Relaxed structures from a DFT study of the etch step (*C)3SiF + HF(g) + H2O(g) → (*C)2SiF2 + *CH + H2O(g) (HF breaking the Si-C back bond, with H2O as the proton's relay) on 4H-SiC(0001), with one H on each top Si atom

They can include metastable forms, forms that only their symmetry keeps from distorting, and reference structures, such as a clean host or a free molecule. Many lattices were held, and may come from another functional. Learned potentials proposed many of the starting structures, and made any amorphous part.

A slab (48 C, 2 F, 26 H, 1 O and 48 Si atoms), relaxed in r2SCAN+rVV10 with the first 36 atoms held:
125
Lattice="10.6518 0 0 -5.3259 9.2248 0 0 0 27.5" pbc="T T F"
H 0 0 6
H 5.326 0 6
H 2.663 1.537 6
H 7.989 1.537 6
H 0 3.075 6
H 5.326 3.075 6
H -2.663 4.612 6
H 2.663 4.612 6
H 0 6.15 6
H 5.326 6.15 6
H -2.663 7.687 6
H 2.663 7.687 6
C 0 0 7.098
C 5.326 0 7.098
C 2.663 1.537 7.098
C 7.989 1.537 7.098
C 0 3.075 7.098
C 5.326 3.075 7.098
C -2.663 4.612 7.098
C 2.663 4.612 7.098
C 0 6.15 7.098
C 5.326 6.15 7.098
C -2.663 7.687 7.098
C 2.663 7.687 7.098
Si 3.551 0 7.729
Si 8.877 0 7.729
Si 0.888 1.537 7.729
Si 6.214 1.537 7.729
Si -1.775 3.075 7.729
Si 3.551 3.075 7.729
Si 0.888 4.612 7.729
Si 6.213 4.612 7.729
Si -1.775 6.15 7.729
Si 3.551 6.15 7.729
Si -4.438 7.687 7.729
Si 0.888 7.687 7.729
C 3.551 0 9.615
C 8.877 0 9.615
C 0.888 1.537 9.615
C 6.214 1.538 9.615
C -1.775 3.075 9.615
C 3.551 3.075 9.615
C 0.888 4.613 9.615
C 6.213 4.612 9.615
C -1.775 6.15 9.615
C 3.551 6.15 9.615
C -4.438 7.688 9.616
C 0.888 7.688 9.615
Si 0 0 10.245
Si 5.326 0 10.245
Si 2.663 1.538 10.244
Si 7.989 1.537 10.243
Si 0.001 3.075 10.243
Si 5.325 3.075 10.244
Si -2.663 4.613 10.242
Si 2.664 4.612 10.244
Si 0 6.151 10.244
Si 5.326 6.15 10.244
Si -2.663 7.688 10.244
Si 2.663 7.688 10.244
C 0 0 12.126
C 5.326 0 12.126
C 2.663 1.537 12.126
C 7.989 1.537 12.126
C 0.001 3.075 12.125
C 5.325 3.075 12.126
C -2.663 4.612 12.126
C 2.664 4.612 12.125
C 0.001 6.15 12.126
C 5.326 6.15 12.127
C -2.663 7.688 12.127
C 2.663 7.688 12.125
Si 1.776 0.001 12.763
Si 7.101 -0.001 12.762
Si -0.887 1.537 12.76
Si 4.438 1.537 12.763
Si 1.777 3.075 12.76
Si 7.099 3.072 12.756
Si -0.885 4.612 12.754
Si 4.438 4.613 12.762
Si -3.552 6.153 12.758
Si 1.777 6.151 12.76
Si -0.887 7.688 12.765
Si 4.438 7.688 12.762
C -0.891 4.612 14.65
C 1.776 6.151 14.648
C 1.776 -0.001 14.653
C 7.102 0.001 14.651
C -0.887 1.536 14.652
C 4.438 1.538 14.651
C 1.774 3.075 14.652
C 7.102 3.077 14.653
C 4.437 4.613 14.654
C -3.549 6.147 14.654
C -0.886 7.688 14.657
C 4.439 7.687 14.653
Si 7.988 4.611 15.208
Si 5.327 0.003 15.285
Si 2.664 1.537 15.274
Si 7.99 1.533 15.272
Si 0.001 3.072 15.264
Si 5.32 3.074 15.274
Si 2.66 4.615 15.269
Si 5.324 6.149 15.275
Si 0.003 6.153 15.272
Si -2.659 7.69 15.281
Si 2.662 7.688 15.274
Si -5.324 9.223 15.273
H -0.002 0.003 16.762
H 5.333 0.015 16.769
H 2.659 1.545 16.764
H 7.992 1.534 16.76
H 0.001 3.076 16.756
H 5.318 3.07 16.761
H 2.649 4.616 16.76
F 7.991 4.602 16.833
H 0.018 6.131 16.756
H 5.329 6.152 16.764
H -2.669 7.69 16.766
H 2.662 7.687 16.762
H -1.682 4.885 18.429
F -0.646 7.668 18.757
H -0.829 6.752 18.959
H -0.369 4.64 19.187
O -1.156 5.195 19.179

A slab (48 C, 2 F, 26 H, 1 O and 48 Si atoms), relaxed in r2SCAN+rVV10 with the first 36 atoms held:
125
Lattice="10.6518 0 0 -5.3259 9.2248 0 0 0 27.5" pbc="T T F"
H 0 0 6
H 5.326 0 6
H 2.663 1.537 6
H 7.989 1.537 6
H 0 3.075 6
H 5.326 3.075 6
H -2.663 4.612 6
H 2.663 4.612 6
H 0 6.15 6
H 5.326 6.15 6
H -2.663 7.687 6
H 2.663 7.687 6
C 0 0 7.098
C 5.326 0 7.098
C 2.663 1.537 7.098
C 7.989 1.537 7.098
C 0 3.075 7.098
C 5.326 3.075 7.098
C -2.663 4.612 7.098
C 2.663 4.612 7.098
C 0 6.15 7.098
C 5.326 6.15 7.098
C -2.663 7.687 7.098
C 2.663 7.687 7.098
Si 3.551 0 7.729
Si 8.877 0 7.729
Si 0.888 1.537 7.729
Si 6.214 1.537 7.729
Si -1.775 3.075 7.729
Si 3.551 3.075 7.729
Si 0.888 4.612 7.729
Si 6.213 4.612 7.729
Si -1.775 6.15 7.729
Si 3.551 6.15 7.729
Si -4.438 7.687 7.729
Si 0.888 7.687 7.729
C 8.875 0 9.606
C 0.884 1.544 9.618
C 6.211 1.535 9.61
C -1.777 3.078 9.623
C 3.553 3.075 9.607
C 0.886 4.615 9.621
C 6.222 4.612 9.624
C -1.775 6.149 9.622
C 3.555 6.15 9.611
C -4.437 7.687 9.611
C 0.884 7.681 9.62
C -1.778 9.222 9.612
Si 2.664 1.538 10.236
Si 7.985 1.534 10.237
Si -0.004 3.083 10.25
Si 5.326 3.074 10.239
Si 2.669 4.612 10.237
Si 5.331 6.151 10.246
Si 2.665 7.687 10.237
Si -0.003 9.222 10.242
Si 5.325 9.223 10.236
Si -2.655 4.616 10.263
Si -0.006 6.147 10.258
Si -2.665 7.687 10.251
C 2.665 1.537 12.105
C 7.984 1.534 12.111
C 5.327 3.076 12.113
C 2.668 4.611 12.11
C 5.333 6.148 12.125
C -2.666 7.685 12.128
C 2.664 7.688 12.11
C -0.003 9.221 12.116
C 5.324 9.223 12.103
C -0.004 3.084 12.158
C -2.651 4.619 12.185
C -0.007 6.15 12.172
Si 4.437 1.536 12.744
Si 9.756 1.518 12.742
Si 1.793 3.071 12.748
Si 1.792 6.15 12.748
Si 4.441 7.686 12.746
Si 1.774 -0.001 12.761
Si 7.093 3.061 12.758
Si -0.876 4.616 12.778
Si 4.441 4.612 12.756
Si -3.557 6.173 12.806
Si -0.907 7.709 12.791
Si 1.771 9.22 12.75
C 4.434 1.536 14.622
C 9.751 1.5 14.612
C 1.795 3.065 14.622
C 7.085 3.054 14.628
C 4.43 4.605 14.644
C 1.798 6.15 14.609
C 4.44 7.682 14.627
C -3.545 9.207 14.608
C 1.777 9.22 14.638
C 7.077 6.16 14.699
C -0.899 7.728 14.669
C -0.89 4.592 14.933
Si 2.662 1.498 15.236
Si 2.678 7.688 15.247
Si -5.297 9.199 15.235
Si 5.328 0.024 15.263
Si 7.989 1.525 15.253
Si 0.066 2.928 15.268
Si 5.302 3.059 15.257
Si 2.656 4.609 15.256
Si 7.865 4.6 15.311
Si 5.297 6.15 15.277
Si 0.077 6.294 15.326
Si -2.64 7.647 15.507
H -0.747 4.623 16.09
H 10.643 0.002 16.723
H 2.664 1.535 16.724
H 8.013 1.523 16.74
H 0.144 2.765 16.735
H 5.282 3.031 16.741
H 2.628 4.615 16.744
F -1.914 6.471 16.68
H 2.679 7.675 16.735
H 5.346 0.059 16.751
H 5.24 6.16 16.763
H 0.401 6.398 16.756
H -3.036 8.286 16.8
F 7.606 4.318 16.876
O -0.592 4.626 18.029
H -1.165 5.408 18.039
H -1.155 3.916 18.357

A slab (48 C, 2 F, 26 H, 1 O and 48 Si atoms), relaxed in r2SCAN+rVV10 with the first 36 atoms held:
125
Lattice="10.6518 0 0 -5.3259 9.2248 0 0 0 27.5" pbc="T T F"
H 0 0 6
H 5.326 0 6
H 2.663 1.537 6
H 7.989 1.537 6
H 0 3.075 6
H 5.326 3.075 6
H -2.663 4.612 6
H 2.663 4.612 6
H 0 6.15 6
H 5.326 6.15 6
H -2.663 7.687 6
H 2.663 7.687 6
C 0 0 7.098
C 5.326 0 7.098
C 2.663 1.537 7.098
C 7.989 1.537 7.098
C 0 3.075 7.098
C 5.326 3.075 7.098
C -2.663 4.612 7.098
C 2.663 4.612 7.098
C 0 6.15 7.098
C 5.326 6.15 7.098
C -2.663 7.687 7.098
C 2.663 7.687 7.098
Si 3.551 0 7.729
Si 8.877 0 7.729
Si 0.888 1.537 7.729
Si 6.214 1.537 7.729
Si -1.775 3.075 7.729
Si 3.551 3.075 7.729
Si 0.888 4.612 7.729
Si 6.213 4.612 7.729
Si -1.775 6.15 7.729
Si 3.551 6.15 7.729
Si -4.438 7.687 7.729
Si 0.888 7.687 7.729
C 8.873 0.003 9.608
C 0.885 1.542 9.615
C 6.211 1.536 9.611
C -1.776 3.078 9.621
C 3.554 3.076 9.609
C 0.887 4.613 9.619
C 6.224 4.612 9.624
C -1.775 6.149 9.621
C 3.554 6.15 9.612
C 0.885 7.683 9.618
C 6.213 7.686 9.612
C -1.779 9.221 9.613
Si 2.664 1.539 10.234
Si 7.983 1.539 10.242
Si -0.004 3.08 10.249
Si 5.33 3.076 10.246
Si 2.668 4.612 10.237
Si 5.331 6.148 10.247
Si -2.668 7.684 10.25
Si 2.665 7.689 10.235
Si -0.003 9.223 10.239
Si 5.323 9.224 10.233
Si -2.653 4.615 10.269
Si -0.005 6.146 10.252
C 2.664 1.539 12.106
C 7.979 1.542 12.118
C -0.003 3.078 12.146
C 5.332 3.079 12.122
C 2.665 4.612 12.113
C 5.332 6.145 12.126
C -2.673 7.681 12.134
C 2.665 7.692 12.109
C -0.005 9.222 12.114
C 5.321 9.222 12.103
C -2.64 4.617 12.181
C -0.003 6.149 12.156
Si 1.768 0.005 12.743
Si 7.095 0.002 12.749
Si 4.439 1.541 12.743
Si 9.75 1.521 12.739
Si 1.785 3.071 12.745
Si 1.789 6.155 12.739
Si 4.44 7.684 12.744
Si 7.103 3.081 12.796
Si -0.864 4.613 12.8
Si 4.438 4.61 12.76
Si 7.095 6.146 12.81
Si -0.902 7.7 12.763
C 1.759 0.014 14.609
C 7.087 0.002 14.634
C 4.43 1.543 14.62
C 9.734 1.484 14.613
C 1.779 3.067 14.627
C 4.419 4.608 14.648
C 1.787 6.162 14.608
C 4.431 7.68 14.628
C 7.102 3.104 14.666
C 7.068 6.158 14.702
C -0.92 7.724 14.654
C -0.901 4.552 14.815
Si 2.667 1.525 15.243
Si 2.669 7.704 15.247
Si 5.323 9.198 15.241
Si 5.318 0.036 15.258
Si 7.964 1.548 15.264
Si 0.038 2.908 15.254
Si 5.318 3.071 15.267
Si 2.647 4.613 15.26
Si 5.291 6.148 15.277
Si 0.078 6.329 15.301
Si -2.701 7.715 15.321
Si 7.937 4.686 15.537
H -0.411 4.697 15.828
F -1.972 5.879 16.65
H 5.324 0.044 16.745
H 2.66 1.53 16.73
H 8.011 1.469 16.746
H 0.065 2.871 16.735
H 5.213 3.017 16.746
H 2.608 4.627 16.747
H 2.665 7.685 16.734
H 5.324 9.213 16.73
H 5.236 6.164 16.764
H 0.301 6.346 16.76
H -2.781 8.013 16.766
F 7.485 4.031 16.972
H -1.233 5.052 18.24
O -0.438 4.606 18.561
H -0.768 3.868 19.082

A slab (48 C, 2 F, 26 H, 1 O and 48 Si atoms), relaxed in r2SCAN+rVV10 with the first 36 atoms held:
125
Lattice="10.6518 0 0 -5.3259 9.2248 0 0 0 27.5" pbc="T T F"
H 0 0 6
H 5.326 0 6
H 2.663 1.537 6
H 7.989 1.537 6
H 0 3.075 6
H 5.326 3.075 6
H -2.663 4.612 6
H 2.663 4.612 6
H 0 6.15 6
H 5.326 6.15 6
H -2.663 7.687 6
H 2.663 7.687 6
C 0 0 7.098
C 5.326 0 7.098
C 2.663 1.537 7.098
C 7.989 1.537 7.098
C 0 3.075 7.098
C 5.326 3.075 7.098
C -2.663 4.612 7.098
C 2.663 4.612 7.098
C 0 6.15 7.098
C 5.326 6.15 7.098
C -2.663 7.687 7.098
C 2.663 7.687 7.098
Si 3.551 0 7.729
Si 8.877 0 7.729
Si 0.888 1.537 7.729
Si 6.214 1.537 7.729
Si -1.775 3.075 7.729
Si 3.551 3.075 7.729
Si 0.888 4.612 7.729
Si 6.213 4.612 7.729
Si -1.775 6.15 7.729
Si 3.551 6.15 7.729
Si -4.438 7.687 7.729
Si 0.888 7.687 7.729
C 8.872 0.011 9.617
C 0.891 1.533 9.599
C 6.21 1.54 9.62
C -1.778 3.078 9.621
C 3.555 3.073 9.618
C 0.891 4.612 9.608
C 6.217 4.612 9.626
C -1.778 6.147 9.621
C 3.555 6.152 9.618
C 0.891 7.692 9.6
C 6.21 7.685 9.62
C -1.779 9.214 9.617
Si -0.002 0.005 10.237
Si 2.661 1.531 10.233
Si 0.007 3.066 10.222
Si 2.666 4.613 10.24
Si 0.007 6.159 10.223
Si 2.662 7.693 10.234
Si -0.002 9.22 10.237
Si 7.981 1.549 10.258
Si 5.33 3.077 10.26
Si 7.987 4.612 10.269
Si 5.33 6.148 10.26
Si -2.672 7.677 10.258
C -0.005 0.01 12.113
C 2.658 1.525 12.106
C 0.017 3.056 12.086
C 2.663 4.613 12.119
C 0.017 6.168 12.087
C 2.659 7.7 12.107
C -0.005 9.215 12.112
C 7.973 1.558 12.155
C 5.33 3.079 12.155
C -2.645 4.613 12.181
C 5.331 6.147 12.155
C -2.679 7.668 12.156
Si 4.428 1.521 12.735
Si 1.783 3.065 12.739
Si -0.819 4.612 12.688
Si 1.783 6.161 12.741
Si 4.428 7.704 12.736
Si 7.091 0.007 12.758
Si 9.757 1.546 12.757
Si 7.098 3.097 12.841
Si 4.426 4.613 12.782
Si 7.098 6.128 12.842
Si -0.896 7.68 12.756
Si -3.562 9.219 12.759
C -0.683 4.612 14.533
C 7.069 0.016 14.646
C 4.391 1.486 14.596
C 9.736 1.558 14.646
C 1.79 3.055 14.623
C 1.787 6.172 14.627
C -0.916 7.669 14.647
C 4.39 7.74 14.597
C -3.584 9.212 14.647
H -1.753 4.603 14.677
C 4.402 4.614 14.68
C 7.027 3.083 14.795
C 7.027 6.144 14.797
Si 2.642 1.513 15.248
Si 2.641 7.716 15.249
Si 10.619 0.014 15.258
Si 7.97 1.532 15.319
Si 5.187 3.002 15.296
Si 0.036 3.055 15.254
Si 2.626 4.613 15.264
Si 0.032 6.17 15.253
Si 5.188 6.226 15.297
Si -2.683 7.696 15.313
Si -0.032 9.215 15.253
Si 7.393 4.613 15.801
H 5.28 0.011 16.741
H 2.662 1.52 16.736
H 4.995 2.823 16.749
H 0.068 3.064 16.734
H 0.056 6.162 16.736
H 2.662 7.716 16.737
H 5.28 9.215 16.745
H 8.019 1.46 16.802
F -2.001 4.616 16.809
H 2.581 4.61 16.751
H 5 6.402 16.752
H -2.634 7.773 16.798
F 6.352 4.61 17.031
H -1.607 3.451 18.496
O -1.327 2.658 18.967
H -1.559 2.826 19.886

A slab (48 C, 2 F, 26 H, 1 O and 48 Si atoms), relaxed in r2SCAN+rVV10 with the first 36 atoms held:
125
Lattice="10.6518 0 0 -5.3259 9.2248 0 0 0 27.5" pbc="T T F"
H 0 0 6
H 5.326 0 6
H 2.663 1.537 6
H 7.989 1.537 6
H 0 3.075 6
H 5.326 3.075 6
H -2.663 4.612 6
H 2.663 4.612 6
H 0 6.15 6
H 5.326 6.15 6
H -2.663 7.687 6
H 2.663 7.687 6
C 0 0 7.098
C 5.326 0 7.098
C 2.663 1.537 7.098
C 7.989 1.537 7.098
C 0 3.075 7.098
C 5.326 3.075 7.098
C -2.663 4.612 7.098
C 2.663 4.612 7.098
C 0 6.15 7.098
C 5.326 6.15 7.098
C -2.663 7.687 7.098
C 2.663 7.687 7.098
Si 3.551 0 7.729
Si 8.877 0 7.729
Si 0.888 1.537 7.729
Si 6.214 1.537 7.729
Si -1.775 3.075 7.729
Si 3.551 3.075 7.729
Si 0.888 4.612 7.729
Si 6.213 4.612 7.729
Si -1.775 6.15 7.729
Si 3.551 6.15 7.729
Si -4.438 7.687 7.729
Si 0.888 7.687 7.729
C 3.55 0 9.615
C 8.877 0 9.615
C 0.888 1.538 9.615
C 6.213 1.537 9.615
C -1.776 3.075 9.615
C 3.551 3.075 9.615
C 0.888 4.613 9.615
C 6.213 4.613 9.616
C 3.551 6.15 9.615
C -1.775 6.15 9.615
C -4.438 7.688 9.615
C 0.888 7.687 9.615
Si 0 0 10.244
Si 5.326 0 10.244
Si 2.663 1.538 10.244
Si 7.988 1.537 10.243
Si 0 3.075 10.243
Si 5.326 3.075 10.243
Si -2.663 4.613 10.243
Si 2.663 4.613 10.244
Si 0.001 6.15 10.243
Si 5.326 6.151 10.244
Si -2.663 7.688 10.243
Si 2.663 7.687 10.245
C 0 0.001 12.126
C 5.325 0 12.125
C 2.663 1.538 12.125
C 7.988 1.537 12.125
C 0.001 3.076 12.125
C 5.326 3.075 12.125
C -2.663 4.613 12.127
C 2.664 4.613 12.125
C 0.001 6.15 12.126
C 5.325 6.151 12.127
C -2.663 7.688 12.126
C 2.663 7.687 12.127
Si 1.774 0.001 12.762
Si 7.101 -0.001 12.761
Si -0.888 1.538 12.76
Si 4.438 1.537 12.761
Si 1.777 3.075 12.761
Si 7.099 3.072 12.756
Si -0.884 4.613 12.756
Si 4.438 4.613 12.761
Si -3.553 6.153 12.758
Si 1.777 6.15 12.761
Si -0.888 7.688 12.761
Si 4.438 7.689 12.764
C -0.888 1.539 14.646
C 1.775 0 14.652
C 7.102 0.001 14.651
C 4.439 1.537 14.651
C 1.775 3.075 14.651
C 7.102 3.077 14.654
C -0.891 4.612 14.653
C 4.437 4.612 14.65
C -3.55 6.148 14.655
C 1.775 6.15 14.652
C -0.888 7.688 14.651
C 4.439 7.688 14.654
Si -2.663 4.612 15.208
Si -0.001 0.003 15.282
Si 5.327 0.001 15.271
Si 2.662 1.537 15.272
Si 7.993 1.534 15.272
Si 0.001 3.07 15.271
Si 5.321 3.076 15.271
Si 2.662 4.612 15.271
Si 5.32 6.149 15.277
Si 0.001 6.154 15.269
Si -2.662 7.692 15.274
Si 2.664 7.688 15.275
H -0.006 0.019 16.764
H 2.665 1.539 16.761
H 7.993 1.53 16.76
H 0.005 3.069 16.759
H 5.319 3.074 16.76
F -2.657 4.609 16.834
H 2.663 4.611 16.76
H 5.319 6.141 16.763
H 0.003 6.153 16.759
H -2.659 7.692 16.762
H 2.661 7.688 16.763
H -0.001 9.222 16.761
H 7.455 5.399 18.432
F 5.822 7.952 18.778
H 6.312 7.152 18.963
O 7.153 5.829 19.245
H -2.703 6.003 19.758

A slab (48 C, 2 F, 26 H, 1 O and 48 Si atoms), relaxed in r2SCAN+rVV10 with the first 36 atoms held:
125
Lattice="10.6518 0 0 -5.3259 9.2248 0 0 0 27.5" pbc="T T F"
H 0 0 6
H 5.326 0 6
H 2.663 1.537 6
H 7.989 1.537 6
H 0 3.075 6
H 5.326 3.075 6
H -2.663 4.612 6
H 2.663 4.612 6
H 0 6.15 6
H 5.326 6.15 6
H -2.663 7.687 6
H 2.663 7.687 6
C 0 0 7.098
C 5.326 0 7.098
C 2.663 1.537 7.098
C 7.989 1.537 7.098
C 0 3.075 7.098
C 5.326 3.075 7.098
C -2.663 4.612 7.098
C 2.663 4.612 7.098
C 0 6.15 7.098
C 5.326 6.15 7.098
C -2.663 7.687 7.098
C 2.663 7.687 7.098
Si 3.551 0 7.729
Si 8.877 0 7.729
Si 0.888 1.537 7.729
Si 6.214 1.537 7.729
Si -1.775 3.075 7.729
Si 3.551 3.075 7.729
Si 0.888 4.612 7.729
Si 6.213 4.612 7.729
Si -1.775 6.15 7.729
Si 3.551 6.15 7.729
Si -4.438 7.687 7.729
Si 0.888 7.687 7.729
C 3.551 0 9.615
C 8.877 0 9.615
C 0.888 1.538 9.615
C 6.214 1.537 9.615
C -1.775 3.075 9.615
C 3.551 3.075 9.615
C 0.888 4.612 9.615
C 6.214 4.613 9.615
C -1.775 6.15 9.615
C 3.551 6.15 9.615
C -4.438 7.687 9.615
C 0.888 7.687 9.615
Si 0 0 10.244
Si 5.326 0 10.244
Si 2.663 1.538 10.244
Si 7.989 1.537 10.243
Si 0.001 3.075 10.243
Si 5.326 3.075 10.243
Si -2.663 4.612 10.243
Si 2.663 4.612 10.244
Si 0.001 6.15 10.243
Si 5.326 6.15 10.243
Si -2.663 7.688 10.243
Si 2.663 7.687 10.244
C 0 0 12.125
C 5.326 0 12.125
C 2.663 1.538 12.126
C 7.989 1.537 12.126
C 0.001 3.075 12.126
C 5.326 3.074 12.126
C -2.663 4.612 12.127
C 2.664 4.613 12.126
C 0.001 6.15 12.125
C 5.325 6.15 12.126
C -2.664 7.688 12.125
C 2.663 7.688 12.126
Si 1.775 0.001 12.761
Si 7.1 0 12.763
Si -0.887 1.537 12.76
Si 4.438 1.536 12.762
Si 1.776 3.075 12.762
Si 7.1 3.072 12.757
Si -0.884 4.613 12.757
Si 4.438 4.612 12.761
Si -3.552 6.153 12.757
Si 1.776 6.15 12.762
Si -0.887 7.688 12.761
Si 4.437 7.688 12.761
C -0.886 1.537 14.649
C -0.888 7.687 14.648
C 1.776 0 14.652
C 7.1 0.002 14.653
C 4.439 1.538 14.651
C 1.775 3.075 14.652
C 7.102 3.077 14.653
C -0.891 4.613 14.655
C 4.438 4.612 14.652
C -3.549 6.148 14.654
C 1.774 6.15 14.652
C 4.439 7.687 14.652
Si -2.664 4.612 15.209
Si 0 0 15.271
Si 5.325 -0.001 15.282
Si 2.665 1.538 15.273
Si 7.993 1.534 15.274
Si 0.001 3.071 15.272
Si 5.322 3.073 15.271
Si 2.661 4.613 15.272
Si 5.322 6.15 15.271
Si 0.001 6.155 15.274
Si -2.659 7.691 15.272
Si 2.662 7.689 15.274
H 10.648 0.003 16.76
H 2.667 1.538 16.763
H 8 1.537 16.759
H 0.001 3.069 16.76
H 5.324 3.069 16.761
H 2.662 4.613 16.762
F 7.985 4.612 16.834
H 0.005 6.156 16.762
H 5.321 6.152 16.76
H -2.662 7.695 16.759
H 2.663 7.689 16.761
H -0.012 9.217 16.766
H 7.598 3.662 18.412
F 6.574 0.78 18.843
H 6.893 1.668 18.992
O 7.418 3.167 19.224
H 6.801 3.708 19.726

A slab (48 C, 2 F, 26 H, 1 O and 48 Si atoms), relaxed in r2SCAN+rVV10 with the first 36 atoms held:
125
Lattice="10.6518 0 0 -5.3259 9.2248 0 0 0 27.5" pbc="T T F"
H 0 0 6
H 5.326 0 6
H 2.663 1.537 6
H 7.989 1.537 6
H 0 3.075 6
H 5.326 3.075 6
H -2.663 4.612 6
H 2.663 4.612 6
H 0 6.15 6
H 5.326 6.15 6
H -2.663 7.687 6
H 2.663 7.687 6
C 0 0 7.098
C 5.326 0 7.098
C 2.663 1.537 7.098
C 7.989 1.537 7.098
C 0 3.075 7.098
C 5.326 3.075 7.098
C -2.663 4.612 7.098
C 2.663 4.612 7.098
C 0 6.15 7.098
C 5.326 6.15 7.098
C -2.663 7.687 7.098
C 2.663 7.687 7.098
Si 3.551 0 7.729
Si 8.877 0 7.729
Si 0.888 1.537 7.729
Si 6.214 1.537 7.729
Si -1.775 3.075 7.729
Si 3.551 3.075 7.729
Si 0.888 4.612 7.729
Si 6.213 4.612 7.729
Si -1.775 6.15 7.729
Si 3.551 6.15 7.729
Si -4.438 7.687 7.729
Si 0.888 7.687 7.729
C 3.551 0 9.615
C 8.877 0 9.615
C 0.888 1.538 9.615
C 6.214 1.537 9.615
C -1.775 3.075 9.615
C 3.551 3.075 9.615
C 0.888 4.613 9.616
C 6.214 4.613 9.615
C 3.551 6.15 9.615
C -1.775 6.15 9.615
C -4.438 7.688 9.615
C 0.888 7.688 9.615
Si 0 0 10.244
Si 5.326 0 10.244
Si 2.663 1.538 10.244
Si 7.989 1.537 10.243
Si 0.001 3.075 10.243
Si 5.326 3.075 10.243
Si -2.663 4.613 10.243
Si 2.664 4.612 10.244
Si 0.001 6.15 10.244
Si 5.326 6.151 10.243
Si -2.663 7.688 10.244
Si 2.663 7.687 10.244
C 0 0.001 12.126
C 5.325 0 12.125
C 2.663 1.537 12.125
C 7.989 1.537 12.125
C 0.001 3.075 12.126
C 5.326 3.075 12.125
C -2.663 4.612 12.127
C 2.664 4.613 12.126
C 0.001 6.151 12.127
C 5.326 6.151 12.126
C -2.662 7.688 12.127
C 2.663 7.687 12.126
Si 1.776 0.001 12.762
Si 7.101 -0.001 12.761
Si -0.887 1.537 12.761
Si 4.438 1.537 12.761
Si 1.777 3.075 12.761
Si 7.1 3.072 12.755
Si -0.884 4.613 12.756
Si 4.438 4.613 12.761
Si -3.552 6.153 12.757
Si 1.776 6.15 12.762
Si -0.887 7.689 12.765
Si 4.438 7.688 12.761
C 7.103 0.001 14.648
C 4.439 1.539 14.648
C -0.887 1.537 14.652
C 1.775 3.076 14.652
C 7.102 3.076 14.653
C -0.89 4.613 14.653
C 4.438 4.613 14.652
C -3.549 6.148 14.653
C 1.774 6.15 14.652
C -0.886 7.689 14.656
C 4.439 7.687 14.652
C -3.55 9.224 14.652
Si 7.988 4.611 15.206
Si 5.329 0.005 15.282
Si 2.665 1.537 15.272
Si 7.99 1.533 15.273
Si 0.002 3.072 15.27
Si 5.32 3.074 15.271
Si 2.662 4.613 15.271
Si 5.322 6.15 15.272
Si 0.001 6.155 15.277
Si -2.659 7.691 15.277
Si 2.662 7.689 15.272
Si -5.324 9.223 15.272
H 0 0 16.761
H 5.338 0.017 16.765
H 2.666 1.538 16.76
H 7.985 1.528 16.761
H 0.006 3.074 16.759
H 5.319 3.071 16.759
H 2.663 4.611 16.76
F 7.986 4.605 16.832
H 0.006 6.143 16.764
H 5.322 6.154 16.761
H -2.67 7.688 16.765
H 2.662 7.69 16.761
H -2.253 5.444 18.435
F -0.688 8.032 18.804
H -1.188 7.239 18.99
O -2.025 5.906 19.255
H -1.563 5.26 19.797

A slab (48 C, 2 F, 24 H and 48 Si atoms), relaxed in r2SCAN+rVV10 with the first 36 atoms held:
122
Lattice="10.6518 0 0 -5.3259 9.2248 0 0 0 27.5" pbc="T T F"
H 0 0 6
H 5.326 0 6
H 2.663 1.537 6
H 7.989 1.537 6
H 0 3.075 6
H 5.326 3.075 6
H -2.663 4.612 6
H 2.663 4.612 6
H 0 6.15 6
H 5.326 6.15 6
H -2.663 7.687 6
H 2.663 7.687 6
C 0 0 7.098
C 5.326 0 7.098
C 2.663 1.537 7.098
C 7.989 1.537 7.098
C 0 3.075 7.098
C 5.326 3.075 7.098
C -2.663 4.612 7.098
C 2.663 4.612 7.098
C 0 6.15 7.098
C 5.326 6.15 7.098
C -2.663 7.687 7.098
C 2.663 7.687 7.098
Si 3.551 0 7.729
Si 8.877 0 7.729
Si 0.888 1.537 7.729
Si 6.214 1.537 7.729
Si -1.775 3.075 7.729
Si 3.551 3.075 7.729
Si 0.888 4.612 7.729
Si 6.213 4.612 7.729
Si -1.775 6.15 7.729
Si 3.551 6.15 7.729
Si -4.438 7.687 7.729
Si 0.888 7.687 7.729
C 8.873 0.01 9.618
C 0.89 1.533 9.599
C 6.21 1.539 9.619
C -1.778 3.079 9.621
C 3.555 3.073 9.618
C 0.89 4.612 9.608
C 6.217 4.613 9.626
C -1.778 6.146 9.621
C 3.555 6.151 9.618
C 0.89 7.692 9.599
C 6.21 7.686 9.619
C -1.779 9.215 9.617
Si -0.001 0.005 10.237
Si 2.661 1.532 10.233
Si 0.006 3.066 10.222
Si 2.666 4.612 10.24
Si 0.006 6.159 10.222
Si 2.661 7.693 10.234
Si -0.002 9.22 10.237
Si 7.98 1.548 10.258
Si 5.33 3.077 10.26
Si 7.987 4.613 10.269
Si 5.33 6.148 10.26
Si -2.671 7.676 10.258
C -0.004 0.01 12.113
C 2.659 1.526 12.106
C 0.017 3.057 12.086
C 2.663 4.612 12.119
C 0.016 6.169 12.087
C 2.658 7.699 12.106
C -0.005 9.215 12.112
C 7.973 1.558 12.155
C 5.331 3.079 12.155
C -2.645 4.613 12.182
C 5.331 6.146 12.155
C -2.679 7.667 12.156
Si 4.428 1.522 12.735
Si 1.783 3.065 12.74
Si -0.818 4.612 12.688
Si 1.782 6.16 12.74
Si 4.428 7.703 12.734
Si 7.091 0.007 12.758
Si 9.756 1.546 12.755
Si 7.098 3.097 12.842
Si 4.426 4.613 12.781
Si 7.098 6.127 12.843
Si -0.896 7.679 12.756
Si -3.561 9.219 12.758
C -0.683 4.612 14.532
C 7.069 0.016 14.646
C 4.39 1.486 14.596
C 9.736 1.558 14.647
C 1.788 3.054 14.625
C 1.787 6.171 14.626
C -0.916 7.668 14.648
C 4.39 7.739 14.595
C -3.583 9.211 14.647
H -1.752 4.608 14.675
C 4.402 4.613 14.679
C 7.026 3.083 14.797
C 7.026 6.143 14.797
Si 2.641 1.512 15.246
Si 2.641 7.714 15.246
Si 10.619 0.011 15.252
Si 7.969 1.533 15.313
Si 5.188 3.001 15.297
Si 0.033 3.056 15.254
Si 2.626 4.613 15.262
Si 0.032 6.169 15.255
Si 5.188 6.225 15.297
Si -2.683 7.693 15.314
Si -0.032 9.214 15.253
Si 7.395 4.613 15.808
H 5.284 0.015 16.742
H 2.662 1.519 16.734
H 0.059 3.063 16.737
H 2.581 4.611 16.75
H 0.059 6.162 16.737
H 2.662 7.709 16.734
H 5.282 9.21 16.741
H 8.019 1.455 16.798
H 4.994 2.82 16.75
F -2.002 4.616 16.804
H 4.996 6.406 16.751
H -2.635 7.771 16.799
F 6.341 4.613 17.026
